Relaxed crystal structures

LiPrTiO4 (P4/nmm), relaxed in r2SCAN:
{"group": "P4/nmm", "origin": 2, "cell": {"a": 3.724, "c": 12.198}, "sites": [["Li", "2a", 0.75, 0.25, 0], ["Pr", "2c", 0.25, 0.25, 0.3823], ["Ti", "2c", 0.25, 0.25, 0.7941], ["O", "2c", 0.25, 0.25, 0.5769], ["O", "2c", 0.25, 0.25, 0.9398], ["O", "4f", 0.75, 0.25, 0.2461]]}

NaLiMoO4 (Imma), relaxed in r2SCAN:
{"group": "Imma", "cell": {"a": 6.292, "b": 6.171, "c": 8.687}, "sites": [["Li", "4d", 0.25, 0.25, 0.75], ["Na", "4a", 0, 0, 0], ["Mo", "4e", 0, 0.25, 0.3818], ["O", "8h", 0, 0.0131, 0.2651], ["O", "8i", 0.2281, 0.25, 0.501]]}

LiTlMoO4 (P63), relaxed in r2SCAN:
{"group": "P6_3", "cell": {"a": 5.496, "c": 9.581}, "sites": [["Tl", "2a", 0, 0, 0], ["Li", "2b", "2/3", "1/3", 0.3647], ["Mo", "2b", "1/3", "2/3", 0.2492], ["O", "2b", "1/3", "2/3", 0.0651], ["O", "6c", 0.3483, 0.3706, 0.3109]]}

LiHgMoO4 (P-1), relaxed in r2SCAN:
{"group": "P-1", "cell": {"a": 5.547, "b": 4.934, "c": 8.952, "alpha": 89.86, "beta": 104.17, "gamma": 71.11}, "sites": [["Li", "2i", 0.2371, 0.3571, 0.1062], ["Hg", "2i", 0.6436, 0.6292, 0.4635], ["Mo", "2i", 0.9108, 0.9958, 0.2198], ["O", "2i", 0.6123, 0.274, 0.1507], ["O", "2i", 0.1747, 0.1329, 0.2711], ["O", "2i", 0.8976, 0.8063, 0.3893], ["O", "2i", 0.9688, 0.7457, 0.081]]}

LiHgMoO4 (P-1), relaxed in r2SCAN:
{"group": "P-1", "cell": {"a": 5.444, "b": 4.867, "c": 8.676, "alpha": 85.49, "beta": 99.92, "gamma": 72.37}, "sites": [["Li", "2i", 0.2792, 0.401, 0.0628], ["Hg", "2i", 0.6383, 0.6428, 0.4534], ["Mo", "2i", 0.9441, 0.0175, 0.2041], ["O", "2i", 0.6629, 0.3254, 0.1362], ["O", "2i", 0.2322, 0.1125, 0.2549], ["O", "2i", 0.9015, 0.8405, 0.3827], ["O", "2i", 0.976, 0.752, 0.0728]]}

LiHgMoO4 (P-1), relaxed in PBEsol:
{"group": "P-1", "cell": {"a": 5.465, "b": 4.898, "c": 8.427, "alpha": 84.44, "beta": 100.85, "gamma": 74.03}, "sites": [["Li", "2i", 0.2813, 0.4038, 0.0664], ["Hg", "2i", 0.6435, 0.6433, 0.4585], ["Mo", "2i", 0.9506, 0.0192, 0.1991], ["O", "2i", 0.6666, 0.3144, 0.1339], ["O", "2i", 0.236, 0.12, 0.2618], ["O", "2i", 0.9114, 0.8292, 0.3811], ["O", "2i", 0.9824, 0.7539, 0.0656]]}

LiCuMoO4 (I-4), relaxed in r2SCAN:
{"group": "I-4", "cell": {"a": 4.54, "c": 9.121}, "sites": [["Mo", "2a", 0, 0, 0], ["Cu", "2b", 0, 0, 0.5], ["Li", "2c", 0, 0.5, 0.25], ["O", "8g", 0.2049, 0.2518, 0.1105]]}

NaLiTcO4 (Imma), relaxed in r2SCAN:
{"group": "Imma", "cell": {"a": 6.264, "b": 6.144, "c": 8.677}, "sites": [["Li", "4d", 0.25, 0.25, 0.75], ["Na", "4a", 0, 0, 0], ["Tc", "4e", 0, 0.25, 0.3801], ["O", "8h", 0, 0.0112, 0.2649], ["O", "8i", 0.2273, 0.25, 0.5008]]}
